Relaxed crystal structures

Cd4OTe3 (I-42m), relaxed in r2SCAN+rVV10:
{"group": "I-42m", "cell": {"a": 6.185, "c": 12.004}, "sites": [["O", "2a", 0, 0, 0], ["Te", "2b", 0, 0, 0.5], ["Te", "4d", 0, 0.5, 0.25], ["Cd", "8i", 0.206, 0.206, 0.1075]]}
